Relaxed surfaces of Zr2Ge3 (Pmmn)

Miller indices refer to the conventional cell with roughly a = 3.9 Å, b = 3.8 Å, c = 25.3 Å. A slab's termination, or an adsorbate's site, needn't be the most stable one. Unless it was free, the lattice is the bulk crystal's, which may come from another functional.

A (001) slab (12 Ge and 8 Zr atoms), relaxed in RPBE:
20
Lattice="3.8891 0 0 0 3.9064 0 0 0 37.8201" pbc="T T F"
Ge 2.917 0.977 7.381
Ge 0.972 2.93 7.389
Zr 2.917 2.93 9.78
Ge 0.972 0.977 10.08
Ge 2.917 0.977 12.098
Zr 0.972 2.93 12.668
Zr 2.917 0.977 14.912
Ge 0.972 2.93 15.428
Ge 2.917 2.93 17.263
Zr 0.972 0.977 17.792
Zr 2.917 2.93 20.028
Ge 0.972 0.977 20.557
Ge 2.917 0.977 22.392
Zr 0.972 2.93 22.908
Zr 2.917 0.977 25.152
Ge 0.972 2.93 25.722
Ge 2.917 2.93 27.74
Zr 0.972 0.977 28.04
Ge 2.917 0.977 30.431
Ge 0.972 2.93 30.439

A (001) slab with H added as an adsorbate (48 Ge, 1 H and 32 Zr atoms), relaxed in RPBE with the first 40 atoms held:
81
Lattice="0 7.8128 0 -7.7781 -3.9064 0 0 0 37.8201" pbc="T T F"
Ge -6.806 -0.977 6.139
Ge -2.917 -0.977 6.139
Ge -4.861 0.977 6.131
Ge -0.972 0.977 6.131
Ge -6.806 2.93 6.139
Ge -2.917 2.93 6.139
Ge -4.861 4.883 6.131
Ge -0.972 4.883 6.131
Zr -4.861 -0.977 8.53
Zr -4.861 2.93 8.53
Zr -0.972 2.93 8.53
Zr -0.972 6.836 8.53
Ge -6.806 -2.93 8.83
Ge -6.806 0.977 8.83
Ge -2.917 0.977 8.83
Ge -2.917 4.883 8.83
Ge -4.861 0.977 10.848
Ge -0.972 0.977 10.848
Ge -4.861 4.883 10.848
Ge -0.972 4.883 10.848
Zr -6.806 -0.977 11.418
Zr -2.917 -0.977 11.418
Zr -6.806 2.93 11.418
Zr -2.917 2.93 11.418
Zr -4.861 0.977 13.662
Zr -0.972 0.977 13.662
Zr -4.861 4.883 13.662
Zr -0.972 4.883 13.662
Ge -6.806 -0.977 14.178
Ge -2.917 -0.977 14.178
Ge -6.806 2.93 14.178
Ge -2.917 2.93 14.178
Ge -4.861 -0.977 16.013
Ge -4.861 2.93 16.013
Ge -0.972 2.93 16.013
Ge -0.972 6.836 16.013
Zr -6.806 -2.93 16.542
Zr -6.806 0.977 16.542
Zr -2.917 0.977 16.542
Zr -2.917 4.883 16.542
Zr -4.862 -0.976 18.782
Zr -4.861 2.93 18.783
Zr -0.973 2.93 18.783
Zr -0.972 6.836 18.782
Ge -6.806 -2.93 19.308
Ge -6.807 0.977 19.308
Ge -2.917 0.977 19.305
Ge -2.917 4.883 19.306
Ge -4.864 0.979 21.139
Ge -0.975 0.98 21.139
Ge -4.865 4.882 21.14
Ge -0.975 4.882 21.142
Zr -2.92 -0.976 21.643
Zr -2.921 2.932 21.647
Zr -6.804 -0.976 21.655
Zr -6.813 2.931 21.654
Zr -4.858 0.979 23.904
Zr -0.985 0.979 23.904
Zr -4.857 4.884 23.906
Zr -0.985 4.883 23.908
Ge -6.835 -0.976 24.447
Ge -2.922 -0.972 24.437
Ge -6.788 2.932 24.443
Ge -2.917 2.93 24.474
Ge -4.866 -0.974 26.311
Ge -0.975 6.838 26.308
Ge -4.844 2.928 26.458
Ge -0.993 2.929 26.507
Zr -6.805 -2.931 26.788
Zr -6.811 0.976 26.788
Zr -2.919 4.908 26.93
Zr -2.922 0.956 26.963
Ge -2.921 -0.978 29.09
Ge -4.945 1.045 29.113
Ge -0.893 1.05 29.128
Ge -4.92 4.808 29.07
Ge -0.918 4.795 29.086
Ge -6.714 -0.983 29.25
Ge -6.903 2.926 29.173
Ge -2.941 2.968 29.65
H -2.911 -0.989 30.653

A (001) slab with OH added as an adsorbate (48 Ge, 1 H, 1 O and 32 Zr atoms), relaxed in RPBE with the first 40 atoms held:
82
Lattice="0 7.8128 0 -7.7781 -3.9064 0 0 0 37.8201" pbc="T T F"
Ge -6.806 -0.977 6.139
Ge -2.917 -0.977 6.139
Ge -4.861 0.977 6.131
Ge -0.972 0.977 6.131
Ge -6.806 2.93 6.139
Ge -2.917 2.93 6.139
Ge -4.861 4.883 6.131
Ge -0.972 4.883 6.131
Zr -4.861 -0.977 8.53
Zr -4.861 2.93 8.53
Zr -0.972 2.93 8.53
Zr -0.972 6.836 8.53
Ge -6.806 -2.93 8.83
Ge -6.806 0.977 8.83
Ge -2.917 0.977 8.83
Ge -2.917 4.883 8.83
Ge -4.861 0.977 10.848
Ge -0.972 0.977 10.848
Ge -4.861 4.883 10.848
Ge -0.972 4.883 10.848
Zr -6.806 -0.977 11.418
Zr -2.917 -0.977 11.418
Zr -6.806 2.93 11.418
Zr -2.917 2.93 11.418
Zr -4.861 0.977 13.662
Zr -0.972 0.977 13.662
Zr -4.861 4.883 13.662
Zr -0.972 4.883 13.662
Ge -6.806 -0.977 14.178
Ge -2.917 -0.977 14.178
Ge -6.806 2.93 14.178
Ge -2.917 2.93 14.178
Ge -4.861 -0.977 16.013
Ge -4.861 2.93 16.013
Ge -0.972 2.93 16.013
Ge -0.972 6.836 16.013
Zr -6.806 -2.93 16.542
Zr -6.806 0.977 16.542
Zr -2.917 0.977 16.542
Zr -2.917 4.883 16.542
Zr -4.861 -0.977 18.782
Zr -4.861 2.93 18.783
Zr -0.972 2.93 18.782
Zr -0.972 6.836 18.783
Ge -6.805 -2.93 19.305
Ge -6.806 0.976 19.305
Ge -2.917 0.976 19.307
Ge -2.916 4.883 19.307
Ge -4.862 0.978 21.141
Ge -0.972 0.974 21.14
Ge -4.862 4.881 21.14
Ge -0.973 4.885 21.142
Zr -6.807 -0.977 21.643
Zr -6.805 2.929 21.645
Zr -2.922 -0.977 21.653
Zr -2.913 2.93 21.652
Zr -4.872 0.975 23.907
Zr -0.962 0.977 23.906
Zr -4.869 4.884 23.906
Zr -0.961 4.882 23.909
Ge -6.804 -0.979 24.437
Ge -2.892 -0.976 24.439
Ge -2.938 2.928 24.434
Ge -6.81 2.932 24.471
Ge -4.871 -0.981 26.316
Ge -0.962 2.924 26.313
Ge -4.878 2.933 26.438
Ge -0.958 6.839 26.484
Zr -2.924 0.974 26.78
Zr -2.915 4.882 26.765
Zr -6.802 0.972 26.949
Zr -6.807 -2.922 27.005
Ge -6.803 -0.966 29.106
Ge -1.078 0.842 29.134
Ge -4.784 1.093 29.075
Ge -2.774 2.931 29.138
Ge -4.74 4.742 29.11
Ge -1.057 5.012 29.076
Ge -3.046 -0.987 29.207
Ge -6.788 2.904 29.648
O -6.81 -1.081 30.94
H -6.642 -0.202 31.325

A (001) slab with OH added as an adsorbate (48 Ge, 1 H, 1 O and 32 Zr atoms), relaxed in RPBE with the first 40 atoms held:
82
Lattice="0 7.8128 0 -7.7781 -3.9064 0 0 0 37.8201" pbc="T T F"
Ge -6.806 -0.977 6.139
Ge -2.917 -0.977 6.139
Ge -4.861 0.977 6.131
Ge -0.972 0.977 6.131
Ge -6.806 2.93 6.139
Ge -2.917 2.93 6.139
Ge -4.861 4.883 6.131
Ge -0.972 4.883 6.131
Zr -4.861 -0.977 8.53
Zr -4.861 2.93 8.53
Zr -0.972 2.93 8.53
Zr -0.972 6.836 8.53
Ge -6.806 -2.93 8.83
Ge -6.806 0.977 8.83
Ge -2.917 0.977 8.83
Ge -2.917 4.883 8.83
Ge -4.861 0.977 10.848
Ge -0.972 0.977 10.848
Ge -4.861 4.883 10.848
Ge -0.972 4.883 10.848
Zr -6.806 -0.977 11.418
Zr -2.917 -0.977 11.418
Zr -6.806 2.93 11.418
Zr -2.917 2.93 11.418
Zr -4.861 0.977 13.662
Zr -0.972 0.977 13.662
Zr -4.861 4.883 13.662
Zr -0.972 4.883 13.662
Ge -6.806 -0.977 14.178
Ge -2.917 -0.977 14.178
Ge -6.806 2.93 14.178
Ge -2.917 2.93 14.178
Ge -4.861 -0.977 16.013
Ge -4.861 2.93 16.013
Ge -0.972 2.93 16.013
Ge -0.972 6.836 16.013
Zr -6.806 -2.93 16.542
Zr -6.806 0.977 16.542
Zr -2.917 0.977 16.542
Zr -2.917 4.883 16.542
Zr -4.862 -0.975 18.78
Zr -4.861 2.931 18.78
Zr -0.971 2.931 18.783
Zr -0.972 6.837 18.782
Ge -6.805 -2.928 19.304
Ge -6.808 0.977 19.308
Ge -2.918 0.978 19.305
Ge -2.915 4.884 19.308
Ge -4.86 0.974 21.128
Ge -0.972 0.978 21.128
Ge -4.863 4.884 21.126
Ge -0.973 4.88 21.145
Zr -6.806 2.928 21.645
Zr -6.804 -0.976 21.656
Zr -2.917 -0.979 21.653
Zr -2.921 2.93 21.654
Zr -4.875 0.979 23.889
Zr -0.974 0.979 23.888
Zr -4.851 4.891 23.887
Zr -0.964 4.886 23.919
Ge -2.918 -0.964 24.441
Ge -6.798 2.949 24.421
Ge -6.818 -0.99 24.463
Ge -2.904 2.92 24.451
Ge -4.866 -0.958 26.326
Ge -4.859 2.945 26.295
Ge -0.957 6.901 26.311
Ge -0.965 2.911 26.439
Zr -6.818 1.016 26.79
Zr -2.881 4.898 26.774
Zr -6.764 -2.908 27.023
Zr -2.968 0.993 26.969
Ge -2.598 -1.029 29.024
Ge -4.652 4.575 29.003
Ge -0.932 4.785 29.009
Ge -6.823 -0.924 29.148
Ge -5.038 1.015 29.102
Ge -2.775 2.867 29.231
Ge -6.843 2.865 29.308
Ge -0.852 0.941 29.814
O -3.888 -1.888 30.383
H -4.577 -1.224 30.615

A (001) slab (48 Ge and 32 Zr atoms), relaxed in RPBE with the first 40 atoms held:
80
Lattice="0 7.8128 0 -7.7781 -3.9064 0 0 0 37.8201" pbc="T T F"
Ge -6.806 -0.977 6.139
Ge -2.917 -0.977 6.139
Ge -4.861 0.977 6.131
Ge -0.972 0.977 6.131
Ge -6.806 2.93 6.139
Ge -2.917 2.93 6.139
Ge -4.861 4.883 6.131
Ge -0.972 4.883 6.131
Zr -4.861 -0.977 8.53
Zr -4.861 2.93 8.53
Zr -0.972 2.93 8.53
Zr -0.972 6.836 8.53
Ge -6.806 -2.93 8.83
Ge -6.806 0.977 8.83
Ge -2.917 0.977 8.83
Ge -2.917 4.883 8.83
Ge -4.861 0.977 10.848
Ge -0.972 0.977 10.848
Ge -4.861 4.883 10.848
Ge -0.972 4.883 10.848
Zr -6.806 -0.977 11.418
Zr -2.917 -0.977 11.418
Zr -6.806 2.93 11.418
Zr -2.917 2.93 11.418
Zr -4.861 0.977 13.662
Zr -0.972 0.977 13.662
Zr -4.861 4.883 13.662
Zr -0.972 4.883 13.662
Ge -6.806 -0.977 14.178
Ge -2.917 -0.977 14.178
Ge -6.806 2.93 14.178
Ge -2.917 2.93 14.178
Ge -4.861 -0.977 16.013
Ge -4.861 2.93 16.013
Ge -0.972 2.93 16.013
Ge -0.972 6.836 16.013
Zr -6.806 -2.93 16.542
Zr -6.806 0.977 16.542
Zr -2.917 0.977 16.542
Zr -2.917 4.883 16.542
Zr -4.861 -0.976 18.781
Zr -4.861 2.93 18.781
Zr -0.972 2.93 18.781
Zr -0.972 6.836 18.781
Ge -6.806 -2.93 19.309
Ge -6.806 0.977 19.309
Ge -2.917 0.977 19.309
Ge -2.917 4.883 19.309
Ge -4.861 0.977 21.137
Ge -0.972 0.977 21.137
Ge -4.861 4.883 21.137
Ge -0.972 4.883 21.137
Zr -6.806 -0.977 21.653
Zr -2.917 -0.977 21.653
Zr -6.806 2.93 21.653
Zr -2.917 2.93 21.653
Zr -4.861 0.977 23.897
Zr -0.972 0.977 23.898
Zr -4.861 4.883 23.897
Zr -0.972 4.883 23.898
Ge -6.806 -0.976 24.463
Ge -2.916 -0.976 24.463
Ge -6.806 2.93 24.464
Ge -2.917 2.93 24.463
Ge -4.861 -0.976 26.46
Ge -4.861 2.93 26.464
Ge -0.972 2.93 26.468
Ge -0.972 6.836 26.47
Zr -6.805 -2.93 26.782
Zr -6.805 0.977 26.785
Zr -2.917 0.977 26.785
Zr -2.917 4.883 26.783
Ge -6.806 -0.977 29.122
Ge -2.918 -0.977 29.132
Ge -6.806 2.931 29.139
Ge -2.915 2.931 29.135
Ge -4.86 0.977 29.221
Ge -0.971 0.977 29.22
Ge -4.861 4.883 29.213
Ge -0.975 4.883 29.221
